Relaxed structures from a DFT study of HCOOH adsorbed on hydroxylated hexagonal La2O3(0001), with 10.0 OH per nm²

They can include metastable forms and reference structures, such as a clean host or a free molecule. Learned potentials proposed many of the starting structures, and made any amorphous part.

A slab (CH14La36O62), relaxed in r2SCAN+rVV10 with the first 45 atoms held:
113
Lattice="11.7859 0 0 -5.893 10.2069 0 0 0 29" pbc="T T F"
O 1.963 1.134 5
O 5.891 1.134 5
O 9.82 1.134 5
O -0.001 4.536 5
O 3.927 4.536 5
O 7.856 4.536 5
O -1.966 7.938 5
O 1.963 7.938 5
O 5.891 7.938 5
La -0.001 2.267 5.603
La 3.928 2.267 5.603
La 7.856 2.267 5.603
La -1.965 5.67 5.603
La 1.963 5.67 5.603
La 5.892 5.67 5.603
La -3.93 9.072 5.603
La -0.001 9.072 5.603
La 3.928 9.072 5.603
O 3.926 0 7.106
O 7.855 0 7.106
O 11.784 0 7.106
O 1.962 3.402 7.106
O 5.891 3.402 7.106
O 9.82 3.402 7.106
O -0.002 6.805 7.106
O 3.926 6.805 7.106
O 7.855 6.805 7.106
La 1.96 1.131 8.585
La 5.888 1.131 8.585
La 9.817 1.131 8.585
La -0.005 4.533 8.585
La 3.924 4.533 8.585
La 7.853 4.533 8.585
La -1.969 7.936 8.585
La 1.96 7.936 8.585
La 5.888 7.936 8.585
O -0.004 2.265 9.241
O 3.924 2.265 9.241
O 7.853 2.265 9.241
O -1.968 5.668 9.241
O 1.96 5.668 9.241
O 5.889 5.668 9.241
O -3.933 9.07 9.241
O -0.004 9.07 9.241
O 3.924 9.07 9.241
O 5.882 1.052 11.005
O 9.89 1.201 11.019
O 5.885 7.93 10.976
O 1.897 1.167 11.052
O 3.965 4.563 11.098
O 7.787 4.593 11.098
O -1.923 7.869 11.135
O 1.924 7.886 11.128
O 0.017 4.558 11.271
La -0.003 9.078 11.634
La 3.914 2.212 11.705
La 7.859 2.22 11.688
La 5.872 5.773 11.723
La -3.968 9.091 11.742
La 3.963 9.141 11.726
La -0.012 2.229 11.826
La -2.034 5.617 11.753
La 2.058 5.636 11.789
O 5.879 2.751 13.205
O 5.988 9.929 13.185
O 9.18 3.28 13.332
O 3.98 7.373 13.317
O 3.605 0.073 13.435
O 8.199 0.258 13.378
O 2.62 3.122 13.446
O -4.036 7.189 13.391
H 5.844 3.636 13.65
O 0.058 8.682 13.954
O 5.806 5.189 14.178
O 1.761 5.718 14.196
O -1.691 5.864 14.169
O -0.077 2.419 14.348
La 8.052 4.708 14.742
La 5.852 7.897 14.674
La 5.962 0.782 14.793
La 1.922 1.301 14.763
La -1.973 8.086 14.832
La 9.646 1.411 14.917
La 2.07 7.929 14.859
La 3.741 4.541 15.064
La -0.023 4.644 15.275
O 7.432 2.509 15.647
O 4.16 2.147 15.775
O -3.945 9.209 15.909
O 5.001 9.802 16.052
O 3.907 6.852 16.151
O 1.998 9.971 16.223
O 0.087 6.926 16.27
O -1.989 3.713 16.389
O 1.814 3.483 16.454
O -0.982 9.608 16.529
H 7.452 2.613 16.61
O 7.043 6.387 16.646
H -4.591 9.361 16.61
H 4.15 2.138 16.737
H 4.398 9.516 16.748
H 6.348 5.7 16.965
H -0.054 7.582 16.963
H -1.729 9.96 17.022
H 4.082 6.713 17.086
H 1.627 10.001 17.11
H 9.351 3.655 17.242
O 5.276 4.646 17.347
H 1.961 3.397 17.4
H 7.483 6.713 17.437
C 5.868 3.771 18.067
O 7.088 3.639 18.202
H 5.193 3.075 18.614

A slab (CH14La36O62), relaxed in r2SCAN+rVV10 with the first 45 atoms held:
113
Lattice="11.7859 0 0 -5.893 10.2069 0 0 0 29" pbc="T T F"
O 1.963 1.134 5
O 5.891 1.134 5
O 9.82 1.134 5
O -0.001 4.536 5
O 3.927 4.536 5
O 7.856 4.536 5
O -1.966 7.938 5
O 1.963 7.938 5
O 5.891 7.938 5
La -0.001 2.267 5.603
La 3.928 2.267 5.603
La 7.856 2.267 5.603
La -1.965 5.67 5.603
La 1.963 5.67 5.603
La 5.892 5.67 5.603
La -3.93 9.072 5.603
La -0.001 9.072 5.603
La 3.928 9.072 5.603
O 3.926 0 7.106
O 7.855 0 7.106
O 11.784 0 7.106
O 1.962 3.402 7.106
O 5.891 3.402 7.106
O 9.82 3.402 7.106
O -0.002 6.805 7.106
O 3.926 6.805 7.106
O 7.855 6.805 7.106
La 1.96 1.131 8.585
La 5.888 1.131 8.585
La 9.817 1.131 8.585
La -0.005 4.533 8.585
La 3.924 4.533 8.585
La 7.853 4.533 8.585
La -1.969 7.936 8.585
La 1.96 7.936 8.585
La 5.888 7.936 8.585
O -0.004 2.265 9.241
O 3.924 2.265 9.241
O 7.853 2.265 9.241
O -1.968 5.668 9.241
O 1.96 5.668 9.241
O 5.889 5.668 9.241
O -3.933 9.07 9.241
O -0.004 9.07 9.241
O 3.924 9.07 9.241
O 5.878 1.057 11.01
O 1.872 1.162 11.036
O 9.902 1.165 11.037
O 5.882 7.928 10.978
O 3.959 4.588 11.121
O 7.795 4.559 11.096
O -1.887 7.887 11.098
O 1.936 7.911 11.126
O -0.01 4.549 11.228
La 3.892 2.218 11.665
La 7.863 2.198 11.699
La -2.054 5.652 11.746
La 5.901 5.762 11.706
La -3.93 9.067 11.703
La 0.005 9.097 11.69
La -0.015 2.261 11.806
La 2.008 5.65 11.752
La 3.963 9.101 11.766
O 5.798 2.818 13.203
O 3.649 0.149 13.319
O 2.393 3.206 13.277
O -3.959 7.122 13.253
O -5.676 9.837 13.269
O 8.205 0.236 13.359
O 9.219 3.172 13.363
O 4.011 7.342 13.422
H 5.893 3.696 13.656
O -1.584 5.815 14.091
O 1.736 5.848 14.143
O 0.068 8.745 14.052
O 5.871 5.241 14.182
O -0.093 2.281 14.457
La 1.908 1.176 14.604
La 3.683 4.582 14.747
La 6.001 7.811 14.653
La 5.812 0.856 14.845
La 8.101 4.722 14.774
La 9.579 1.367 14.906
La -1.962 7.968 14.962
La 2.034 8.013 15.007
La 0.045 4.578 15.205
O 3.957 2.259 15.692
O 7.27 2.657 15.699
O 4.31 9.133 15.95
O -4.12 9.361 15.867
O 7.682 0.071 16.244
O -3.823 6.635 16.264
O -0.093 6.846 16.253
O -1.939 3.584 16.359
O 2.058 4.04 16.541
O 4.183 6.472 16.508
O -1.197 9.696 16.5
H 7.445 2.341 16.592
H 3.605 2.511 16.557
H 4.223 7.454 16.58
H -4.087 8.971 16.744
H 3.869 9.378 16.773
H 0.034 7.289 17.098
H 1.574 9.885 17.1
H -1.826 10.162 17.056
H 7.891 6.552 17.218
H 9.621 3.645 17.291
H 2.138 4.473 17.402
H 3.673 6.215 17.37
O 2.083 8 17.746
O 2.81 6.054 18.592
C 2.149 7.121 18.643
H 1.571 7.303 19.571

A slab (CH14La36O62), relaxed in r2SCAN+rVV10 with the first 45 atoms held:
113
Lattice="11.7859 0 0 -5.893 10.2069 0 0 0 29" pbc="T T F"
O 1.963 1.134 5
O 5.891 1.134 5
O 9.82 1.134 5
O -0.001 4.536 5
O 3.927 4.536 5
O 7.856 4.536 5
O -1.966 7.938 5
O 1.963 7.938 5
O 5.891 7.938 5
La -0.001 2.267 5.603
La 3.928 2.267 5.603
La 7.856 2.267 5.603
La -1.965 5.67 5.603
La 1.963 5.67 5.603
La 5.892 5.67 5.603
La -3.93 9.072 5.603
La -0.001 9.072 5.603
La 3.928 9.072 5.603
O 3.926 0 7.106
O 7.855 0 7.106
O 11.784 0 7.106
O 1.962 3.402 7.106
O 5.891 3.402 7.106
O 9.82 3.402 7.106
O -0.002 6.805 7.106
O 3.926 6.805 7.106
O 7.855 6.805 7.106
La 1.96 1.131 8.585
La 5.888 1.131 8.585
La 9.817 1.131 8.585
La -0.005 4.533 8.585
La 3.924 4.533 8.585
La 7.853 4.533 8.585
La -1.969 7.936 8.585
La 1.96 7.936 8.585
La 5.888 7.936 8.585
O -0.004 2.265 9.241
O 3.924 2.265 9.241
O 7.853 2.265 9.241
O -1.968 5.668 9.241
O 1.96 5.668 9.241
O 5.889 5.668 9.241
O -3.933 9.07 9.241
O -0.004 9.07 9.241
O 3.924 9.07 9.241
O 5.904 1.063 10.996
O 9.891 1.15 11.034
O 5.905 7.957 10.977
O 1.86 1.163 11.076
O 4.013 4.542 11.06
O 7.808 4.57 11.123
O -1.962 7.922 11.117
O -0.017 4.567 11.226
O 1.878 7.862 11.15
La 3.926 2.192 11.718
La 7.875 2.213 11.682
La 2.082 5.594 11.738
La 5.881 5.784 11.745
La 3.928 9.048 11.723
La -3.951 9.096 11.747
La -0.015 9.104 11.666
La -0.034 2.288 11.774
La -2.056 5.665 11.752
O 3.995 7.064 13.235
O 8.128 0.12 13.3
O 5.949 2.726 13.264
O -4.085 7.238 13.283
O 3.623 0.219 13.393
O 9.296 3.13 13.378
O 2.657 3.274 13.364
O 5.504 9.788 13.456
H 5.897 3.613 13.705
O -0.034 8.736 14.006
O -1.732 5.839 14.114
O 1.612 5.772 14.092
O 0.052 2.38 14.256
O 5.906 5.162 14.261
La 9.838 1.152 14.642
La 5.944 7.774 14.749
La 1.985 7.911 14.744
La 6.003 0.798 14.85
La 2.069 1.442 14.895
La 8.101 4.594 14.87
La 3.702 4.692 14.879
La -2.038 8.017 14.968
La -0.049 4.598 15.162
O -4.032 9.304 15.645
O 4.333 2.394 15.77
O 7.684 2.36 15.784
O 3.91 6.892 16.134
O 0.051 6.912 16.224
O 2.233 9.786 16.211
O 7.865 6.561 16.26
O 1.95 3.736 16.37
H -4.394 9.569 16.503
O -1.09 9.733 16.525
H 8.058 2.264 16.667
H 4.25 2.409 16.729
O -1.893 4.071 16.721
O 5.06 9.659 16.685
H 4.116 9.474 16.859
O 0.666 1.17 17.065
H 3.876 6.967 17.092
H 0.033 7.403 17.051
H 2.086 10.135 17.095
O 10.162 1.514 17.24
H 1.703 3.269 17.177
H 7.812 6.817 17.184
H -1.677 10.107 17.187
H 10.335 2.493 17.282
H -2.035 4.701 17.434
C 11.331 0.684 17.477
H 11.296 0.367 18.533

A slab (CH14La36O62), relaxed in r2SCAN+rVV10 with the first 45 atoms held:
113
Lattice="11.7859 0 0 -5.893 10.2069 0 0 0 29" pbc="T T F"
O 1.963 1.134 5
O 5.891 1.134 5
O 9.82 1.134 5
O -0.001 4.536 5
O 3.927 4.536 5
O 7.856 4.536 5
O -1.966 7.938 5
O 1.963 7.938 5
O 5.891 7.938 5
La -0.001 2.267 5.603
La 3.928 2.267 5.603
La 7.856 2.267 5.603
La -1.965 5.67 5.603
La 1.963 5.67 5.603
La 5.892 5.67 5.603
La -3.93 9.072 5.603
La -0.001 9.072 5.603
La 3.928 9.072 5.603
O 3.926 0 7.106
O 7.855 0 7.106
O 11.784 0 7.106
O 1.962 3.402 7.106
O 5.891 3.402 7.106
O 9.82 3.402 7.106
O -0.002 6.805 7.106
O 3.926 6.805 7.106
O 7.855 6.805 7.106
La 1.96 1.131 8.585
La 5.888 1.131 8.585
La 9.817 1.131 8.585
La -0.005 4.533 8.585
La 3.924 4.533 8.585
La 7.853 4.533 8.585
La -1.969 7.936 8.585
La 1.96 7.936 8.585
La 5.888 7.936 8.585
O -0.004 2.265 9.241
O 3.924 2.265 9.241
O 7.853 2.265 9.241
O -1.968 5.668 9.241
O 1.96 5.668 9.241
O 5.889 5.668 9.241
O -3.933 9.07 9.241
O -0.004 9.07 9.241
O 3.924 9.07 9.241
O 5.875 1.05 11.015
O 1.89 1.157 11.042
O 9.893 1.184 11.039
O 5.884 7.929 10.966
O 3.967 4.573 11.105
O 7.777 4.58 11.082
O -1.912 7.875 11.114
O 1.944 7.902 11.135
O 0.006 4.56 11.252
La 3.9 2.217 11.684
La 7.85 2.222 11.678
La -2.056 5.63 11.739
La 5.882 5.778 11.737
La -3.955 9.07 11.742
La 0 9.072 11.655
La 3.987 9.121 11.741
La -0.002 2.251 11.801
La 2.044 5.639 11.773
O 5.854 2.807 13.198
O 6.064 9.863 13.244
O 2.483 3.17 13.337
O 9.172 3.267 13.329
O -4.042 7.107 13.304
O 4.035 7.34 13.333
O 3.642 0.107 13.399
O 8.141 0.271 13.387
H 5.857 3.667 13.688
O 0.064 8.66 13.986
O -1.638 5.859 14.108
O 1.76 5.784 14.175
O -0.134 2.363 14.339
O 5.812 5.206 14.276
La 5.891 0.776 14.733
La 1.889 1.265 14.69
La 5.895 7.837 14.737
La 8.065 4.752 14.755
La 9.588 1.445 14.879
La 3.675 4.535 14.947
La -1.976 8.015 14.909
La 2.122 7.995 14.89
La -0.003 4.625 15.192
O 4.081 2.132 15.676
O 7.301 2.575 15.746
O 4.405 9.503 15.787
O -4.048 9.359 15.883
O 3.906 6.673 16.22
O 0.06 6.887 16.29
O 1.786 3.494 16.405
O -1.963 3.64 16.367
O 7.935 6.6 16.372
O 1.719 9.973 16.36
H 4.119 2.245 16.63
H 7.502 2.287 16.642
H 3.919 9.389 16.612
O -1.074 9.635 16.567
H -4.083 8.914 16.735
H -1.829 10.103 16.933
H 0.99 9.823 16.98
H -0.048 7.404 17.094
H 6.314 5.279 17.223
H 3.856 6.653 17.18
H 2.079 3.393 17.313
H 9.527 3.675 17.28
H -3.557 6.598 17.287
O 4.707 4.067 17.629
C 5.848 4.444 17.769
O 6.704 3.907 18.644
H 6.247 3.174 19.088

A slab (CH14La36O62), relaxed in r2SCAN+rVV10 with the first 45 atoms held:
113
Lattice="11.7859 0 0 -5.893 10.2069 0 0 0 29" pbc="T T F"
O 1.963 1.134 5
O 5.891 1.134 5
O 9.82 1.134 5
O -0.001 4.536 5
O 3.927 4.536 5
O 7.856 4.536 5
O -1.966 7.938 5
O 1.963 7.938 5
O 5.891 7.938 5
La -0.001 2.267 5.603
La 3.928 2.267 5.603
La 7.856 2.267 5.603
La -1.965 5.67 5.603
La 1.963 5.67 5.603
La 5.892 5.67 5.603
La -3.93 9.072 5.603
La -0.001 9.072 5.603
La 3.928 9.072 5.603
O 3.926 0 7.106
O 7.855 0 7.106
O 11.784 0 7.106
O 1.962 3.402 7.106
O 5.891 3.402 7.106
O 9.82 3.402 7.106
O -0.002 6.805 7.106
O 3.926 6.805 7.106
O 7.855 6.805 7.106
La 1.96 1.131 8.585
La 5.888 1.131 8.585
La 9.817 1.131 8.585
La -0.005 4.533 8.585
La 3.924 4.533 8.585
La 7.853 4.533 8.585
La -1.969 7.936 8.585
La 1.96 7.936 8.585
La 5.888 7.936 8.585
O -0.004 2.265 9.241
O 3.924 2.265 9.241
O 7.853 2.265 9.241
O -1.968 5.668 9.241
O 1.96 5.668 9.241
O 5.889 5.668 9.241
O -3.933 9.07 9.241
O -0.004 9.07 9.241
O 3.924 9.07 9.241
O 5.885 1.049 11.011
O 1.891 1.157 11.037
O 9.89 1.177 11.049
O 5.885 7.93 10.963
O 3.978 4.572 11.108
O 7.784 4.577 11.075
O -1.921 7.882 11.127
O 1.939 7.902 11.127
O -0.009 4.563 11.245
La 3.91 2.212 11.671
La 7.854 2.228 11.684
La 2.036 5.641 11.739
La 5.891 5.78 11.743
La -3.969 9.077 11.746
La -0.001 9.072 11.655
La 3.986 9.107 11.746
La 0.005 2.253 11.792
La -2.069 5.63 11.765
O 5.85 2.796 13.195
O 5.979 9.866 13.241
O 2.485 3.188 13.302
O 9.182 3.274 13.339
O -4.05 7.162 13.301
O 4.051 7.239 13.314
O 3.634 0.148 13.407
O 8.144 0.225 13.387
H 5.898 3.646 13.7
O 0.036 8.664 13.988
O 1.706 5.808 14.127
O -1.679 5.854 14.149
O -0.071 2.373 14.325
O 5.874 5.192 14.295
La 1.957 1.312 14.715
La 5.895 7.837 14.745
La 5.903 0.773 14.75
La 9.671 1.405 14.812
La 3.673 4.606 14.802
La 8.08 4.716 14.874
La -2.01 8.025 14.913
La 2.089 7.993 14.883
La -0.006 4.631 15.191
O 4.196 2.293 15.674
O 7.459 2.433 15.673
O 4.268 9.406 15.789
O -4.114 9.431 15.889
O 3.93 6.541 16.29
O -3.862 6.758 16.3
O 0.08 6.89 16.287
O 1.869 3.547 16.367
O -1.883 3.581 16.392
O 1.622 9.851 16.429
O -1.163 9.697 16.549
H 7.585 2.227 16.606
H 4.081 2.315 16.629
H 3.742 9.415 16.6
H -4.078 8.844 16.652
H 0.852 9.689 16.995
H -1.937 10.091 16.963
H -0.028 7.339 17.13
H 7.927 6.415 17.2
H 3.762 6.852 17.183
H 2.044 3.508 17.311
H 9.538 3.588 17.281
H 5.418 5.169 17.346
O 7.205 4.33 17.907
C 6 4.382 17.855
O 5.191 3.478 18.421
H 5.751 2.795 18.827

A slab (CH14La36O62), relaxed in r2SCAN+rVV10 with the first 45 atoms held:
113
Lattice="11.7859 0 0 -5.893 10.2069 0 0 0 29" pbc="T T F"
O 1.963 1.134 5
O 5.891 1.134 5
O 9.82 1.134 5
O -0.001 4.536 5
O 3.927 4.536 5
O 7.856 4.536 5
O -1.966 7.938 5
O 1.963 7.938 5
O 5.891 7.938 5
La -0.001 2.267 5.603
La 3.928 2.267 5.603
La 7.856 2.267 5.603
La -1.965 5.67 5.603
La 1.963 5.67 5.603
La 5.892 5.67 5.603
La -3.93 9.072 5.603
La -0.001 9.072 5.603
La 3.928 9.072 5.603
O 3.926 0 7.106
O 7.855 0 7.106
O 11.784 0 7.106
O 1.962 3.402 7.106
O 5.891 3.402 7.106
O 9.82 3.402 7.106
O -0.002 6.805 7.106
O 3.926 6.805 7.106
O 7.855 6.805 7.106
La 1.96 1.131 8.585
La 5.888 1.131 8.585
La 9.817 1.131 8.585
La -0.005 4.533 8.585
La 3.924 4.533 8.585
La 7.853 4.533 8.585
La -1.969 7.936 8.585
La 1.96 7.936 8.585
La 5.888 7.936 8.585
O -0.004 2.265 9.241
O 3.924 2.265 9.241
O 7.853 2.265 9.241
O -1.968 5.668 9.241
O 1.96 5.668 9.241
O 5.889 5.668 9.241
O -3.933 9.07 9.241
O -0.004 9.07 9.241
O 3.924 9.07 9.241
O 5.886 1.047 11.026
O 1.893 1.165 11.042
O 9.884 1.169 11.044
O 5.886 7.935 10.955
O 3.982 4.566 11.09
O 7.78 4.571 11.078
O -1.92 7.89 11.122
O 1.933 7.908 11.144
O 0 4.555 11.257
La 3.906 2.22 11.673
La 7.869 2.228 11.692
La -2.063 5.628 11.748
La 2.05 5.636 11.737
La 5.887 5.782 11.733
La -3.975 9.084 11.746
La -0.008 9.069 11.66
La 3.997 9.107 11.749
La -0.009 2.239 11.812
O 5.863 2.809 13.205
O 5.984 9.867 13.203
O 2.506 3.197 13.332
O 9.234 3.279 13.309
O -4.053 7.171 13.298
O 4.051 7.243 13.292
O 3.666 0.191 13.429
O 8.109 0.269 13.469
H 5.881 3.686 13.676
O 0.029 8.711 14.026
O 1.735 5.824 14.107
O -1.666 5.895 14.101
O 5.859 5.194 14.247
O -0.054 2.348 14.35
La 5.89 0.826 14.696
La 1.975 1.331 14.748
La 5.896 7.811 14.734
La 8.086 4.708 14.824
La 9.693 1.425 14.901
La 3.691 4.612 14.862
La -2.014 8.022 14.929
La 2.098 7.969 14.859
La -0.008 4.637 15.132
O 4.204 2.296 15.724
O 7.463 2.422 15.735
O 4.149 9.334 15.674
O -4.157 9.418 15.878
O 0.068 6.885 16.244
O -1.955 3.867 16.346
O 3.867 6.576 16.255
O 7.909 6.706 16.28
O 1.844 3.547 16.372
H 4.023 9.278 16.634
O -1.151 9.691 16.577
H 4.117 2.304 16.681
H 7.668 2.287 16.668
H -4.108 8.907 16.692
O 1.37 9.694 16.672
H 0.427 9.592 16.992
H 9.808 3.322 17.142
H -1.798 10.128 17.134
H 7.995 6.487 17.212
H 3.841 6.806 17.188
H 0.028 7.162 17.163
H 1.915 3.531 17.329
H 2.035 9.733 17.415
O 9.701 1.453 17.56
O 3.311 9.666 18.449
C 9.733 0.594 18.481
H 10.284 0.87 19.402

A slab (CH14La36O62), relaxed in r2SCAN+rVV10 with the first 45 atoms held:
113
Lattice="11.7859 0 0 -5.893 10.2069 0 0 0 29" pbc="T T F"
O 1.963 1.134 5
O 5.891 1.134 5
O 9.82 1.134 5
O -0.001 4.536 5
O 3.927 4.536 5
O 7.856 4.536 5
O -1.966 7.938 5
O 1.963 7.938 5
O 5.891 7.938 5
La -0.001 2.267 5.603
La 3.928 2.267 5.603
La 7.856 2.267 5.603
La -1.965 5.67 5.603
La 1.963 5.67 5.603
La 5.892 5.67 5.603
La -3.93 9.072 5.603
La -0.001 9.072 5.603
La 3.928 9.072 5.603
O 3.926 0 7.106
O 7.855 0 7.106
O 11.784 0 7.106
O 1.962 3.402 7.106
O 5.891 3.402 7.106
O 9.82 3.402 7.106
O -0.002 6.805 7.106
O 3.926 6.805 7.106
O 7.855 6.805 7.106
La 1.96 1.131 8.585
La 5.888 1.131 8.585
La 9.817 1.131 8.585
La -0.005 4.533 8.585
La 3.924 4.533 8.585
La 7.853 4.533 8.585
La -1.969 7.936 8.585
La 1.96 7.936 8.585
La 5.888 7.936 8.585
O -0.004 2.265 9.241
O 3.924 2.265 9.241
O 7.853 2.265 9.241
O -1.968 5.668 9.241
O 1.96 5.668 9.241
O 5.889 5.668 9.241
O -3.933 9.07 9.241
O -0.004 9.07 9.241
O 3.924 9.07 9.241
O 1.925 1.142 10.96
O 5.891 1.07 11.008
O 9.85 1.135 10.967
O 5.892 7.985 10.983
O -0.013 4.593 11.134
O -1.942 7.91 11.122
O 1.93 7.902 11.106
O 3.971 4.548 11.22
O 7.816 4.547 11.185
La 3.885 2.184 11.697
La 7.891 2.197 11.679
La 0.006 2.25 11.711
La -2.02 5.649 11.743
La 1.999 5.642 11.72
La -3.951 9.105 11.747
La -0.001 9.096 11.684
La 3.943 9.083 11.714
La 5.902 5.821 11.785
O -0.048 0.285 13.249
O 5.916 2.739 13.231
O 8.139 0.083 13.302
O 3.616 0.161 13.315
O 2.124 3.054 13.289
O 9.634 3.052 13.3
O -4.123 7.208 13.279
O 4.106 7.175 13.289
H 5.91 3.616 13.704
O -0.031 8.668 14.003
O -1.694 5.789 14.111
O 1.628 5.814 14.072
O 5.917 5.107 14.289
La 9.849 1.11 14.654
La 3.626 4.582 14.696
La 5.901 0.752 14.812
La 2.016 1.218 14.81
La 8.167 4.517 14.807
La -2.077 7.955 14.936
La 2.049 7.956 14.905
La 5.889 7.491 14.951
La -0.008 4.673 15.326
O 4.19 2.369 15.602
O -4.248 9.185 15.64
O -0.062 2.194 15.717
O 7.768 2.259 15.655
O 4.251 9.193 15.745
O 3.857 6.485 16.193
O 7.873 6.496 16.218
O 0.035 6.929 16.272
O -1.42 9.788 16.406
O 1.501 9.799 16.431
H 7.8 1.888 16.547
H 3.962 2.249 16.534
O 2.087 4.147 16.482
O -2.062 4.33 16.643
H -4.136 9.253 16.596
H 0.051 2.067 16.7
H 3.954 9.143 16.661
H 3.894 0.037 17.032
H 3.554 6.135 17.038
H 8.225 6.151 17.046
H 0.773 9.545 17.015
H 2.094 3.451 17.146
H -0.028 7.111 17.214
O 2.343 1.214 17.444
H -2.036 3.688 17.357
O 0.357 1.788 18.315
C 1.505 1.329 18.401
H 1.858 0.986 19.394
